Relaxed crystal structures

SnTa2O6 (Pbcn), relaxed in HSE06:
{"group": "Pbcn", "cell": {"a": 15.67, "b": 5.829, "c": 5.264}, "sites": [["Sn", "4c", 0, 0.1994, 0.75], ["Ta", "8d", 0.1694, 0.3238, 0.3019], ["O", "8d", 0.0906, 0.1088, 0.3921], ["O", "8d", 0.1125, 0.4244, 0], ["O", "8d", 0.2567, 0.1427, 0.1282]]}

Hf2SnO6 (Pbcn), relaxed in HSE06:
{"group": "Pbcn", "cell": {"a": 4.872, "b": 5.716, "c": 15.66}, "sites": [["Sn", "4c", 0, 0.6705, 0.25], ["Hf", "8d", 1.0018, 0.3203, 0.0834], ["O", "8d", 0.2715, 0.1031, 0.0243], ["O", "8d", 0.715, 0.1142, 0.1401], ["O", "8d", 0.2316, 0.3963, 0.1931]]}

HfO2 (Pbcn), no spin, relaxed in HSE06:
{"group": "Pbcn", "cell": {"a": 4.906, "b": 5.742, "c": 5.231}, "sites": [["Hf", "4c", 0, 0.6767, 0.25], ["O", "8d", 0.2244, 0.3923, 0.0783]]}

GeO2 (Pbcn), relaxed in HSE06:
{"group": "Pbcn", "cell": {"a": 4.342, "b": 5.3, "c": 14.402}, "sites": [["Ge", "4c", 0, 0.052, 0.25], ["Ge", "8d", 0.0038, 0.3556, 0.084], ["O", "8d", 0.2074, 0.3719, 0.5294], ["O", "8d", 0.2111, 0.0854, 0.3622], ["O", "8d", 0.2288, 0.3253, 0.1951]]}

Bi2WO6 (Pbcn), relaxed in r2SCAN:
{"group": "Pbcn", "cell": {"a": 16.349, "b": 5.689, "c": 5.425}, "sites": [["W", "4c", 0, 0.1767, 0.75], ["Bi", "8d", 0.1736, 0.2571, 0.2039], ["O", "8d", 0.0648, 0.0849, 0.4659], ["O", "8d", 0.0767, 0.3759, 0.8501], ["O", "8d", 0.2481, 0.012, -0.0497]]}

Y2MoO6 (Ccce), relaxed in HSE06:
{"group": "Ccce", "origin": 2, "cell": {"a": 5.471, "b": 15.441, "c": 5.485}, "sites": [["Y", "8f", 0, 0.5726, 0.25], ["Mo", "4a", 0, 0.25, 0.25], ["O", "8h", 0.25, 0, 0.0072], ["O", "16i", 0.1753, 0.1759, 0.4235]]}

Y2WO6 (Pbcn), relaxed in HSE06:
{"group": "Pbcn", "cell": {"a": 15.678, "b": 5.584, "c": 5.281}, "sites": [["W", "4c", 0, 0.1817, 0.75], ["Y", "8d", 0.1784, 0.2591, 0.2117], ["O", "8d", 0.0654, 0.0978, 0.4537], ["O", "8d", 0.0791, 0.3773, 0.8671], ["O", "8d", 0.2471, 0.0095, 0.9617]]}

Zr2GeO6 (Pbcn), relaxed in r2SCAN:
{"group": "Pbcn", "cell": {"a": 14.602, "b": 5.258, "c": 5.024}, "sites": [["Ge", "4c", 0, 0.174, 0.75], ["Zr", "8d", 0.1642, 0.2708, 0.187], ["O", "8d", 0.0724, 0.0866, 0.446], ["O", "8d", 0.0865, 0.3954, 0.8677], ["O", "8d", 0.2485, 0.0445, 0.9459]]}

Tl2Si2O5 (Pbcn), relaxed in r2SCAN:
{"group": "Pbcn", "cell": {"a": 8.126, "b": 4.951, "c": 15.067}, "sites": [["Tl", "8d", 0.8931, 0.7464, 0.0787], ["Si", "8d", 0.1401, 0.1994, 0.1769], ["O", "4c", 0, 0.1233, 0.25], ["O", "8d", 0.1978, 0.5103, 0.1956], ["O", "8d", 0.0672, 0.1501, 0.0797]]}

In2Si2O5 (Pbcn), relaxed in HSE06:
{"group": "Pbcn", "cell": {"a": 8.18, "b": 5.024, "c": 15.38}, "sites": [["In", "8d", 0.8708, 0.7476, 0.0393], ["Si", "8d", 0.1404, 0.0545, 0.1795], ["O", "4c", 0, -0.0118, 0.25], ["O", "8d", 0.2066, 0.3543, 0.1952], ["O", "8d", 0.0674, 0.0207, 0.0826]]}

Tl2Si2O5 (Pbcn), relaxed in HSE06:
{"group": "Pbcn", "cell": {"a": 8.389, "b": 5.067, "c": 15.166}, "sites": [["Tl", "8d", 0.8898, 0.7352, 0.0636], ["Si", "8d", 0.1447, 0.1096, 0.182], ["O", "4c", 0, 0.0453, 0.25], ["O", "8d", 0.2096, 0.4053, 0.2036], ["O", "8d", 0.0817, 0.0734, 0.0831]]}

Tl2Si2O5 (Pbcn), relaxed in HSEsol:
{"group": "Pbcn", "cell": {"a": 8.253, "b": 4.983, "c": 15.012}, "sites": [["Tl", "8d", 0.8866, 0.7286, 0.061], ["Si", "8d", 0.1443, 0.1058, 0.1814], ["O", "4c", 0, 0.0309, 0.25], ["O", "8d", 0.2027, 0.4098, 0.2025], ["O", "8d", 0.0809, 0.064, 0.0818]]}

Tl2Ge2O5 (Pbcn), relaxed in HSE06:
{"group": "Pbcn", "cell": {"a": 8.516, "b": 5.108, "c": 15.704}, "sites": [["Tl", "8d", 0.8942, 0.7635, 0.0777], ["Ge", "8d", 0.1387, 0.2109, 0.1745], ["O", "4c", 0, 1.1081, 0.25], ["O", "8d", 0.1829, 0.5428, 0.1934], ["O", "8d", 0.0627, 0.1443, 0.0756]]}

Pb2Al2O5 (Pbcn), relaxed in HSE06:
{"group": "Pbcn", "cell": {"a": 7.976, "b": 5.13, "c": 13.973}, "sites": [["Pb", "8d", 0.9155, 0.8332, 0.1], ["Al", "8d", 0.1351, 0.3177, 0.1598], ["O", "4c", 0, 0.2134, 0.25], ["O", "8d", 0.1673, 0.6589, 0.158], ["O", "8d", 0.0241, 0.2161, 0.057]]}

Tl2Si2O5 (Fm-3m), relaxed in HSE06:
{"group": "Fm-3m", "cell": {"a": 14.531}, "sites": [["Tl", "32f", 0.345, 0.345, 0.345], ["Si", "32f", 0.108, 0.108, 0.108], ["O", "32f", 0.1716, 0.1716, 0.1716], ["O", "48h", 0, 0.1288, 0.1288]]}

Tl2Si2O5 (P63/mmc), relaxed in HSE06:
{"group": "P6_3/mmc", "cell": {"a": 9.457, "c": 14.613}, "sites": [["Tl", "12k", 0.1696, 0.3392, 0.906], ["Si", "12k", 0.2283, 0.4566, 0.144], ["O", "12k", 0.1518, 0.3036, 0.0767], ["O", "12k", 0.4258, 0.8516, 0.1282], ["O", "6h", 0.1973, 0.3946, 0.25]]}
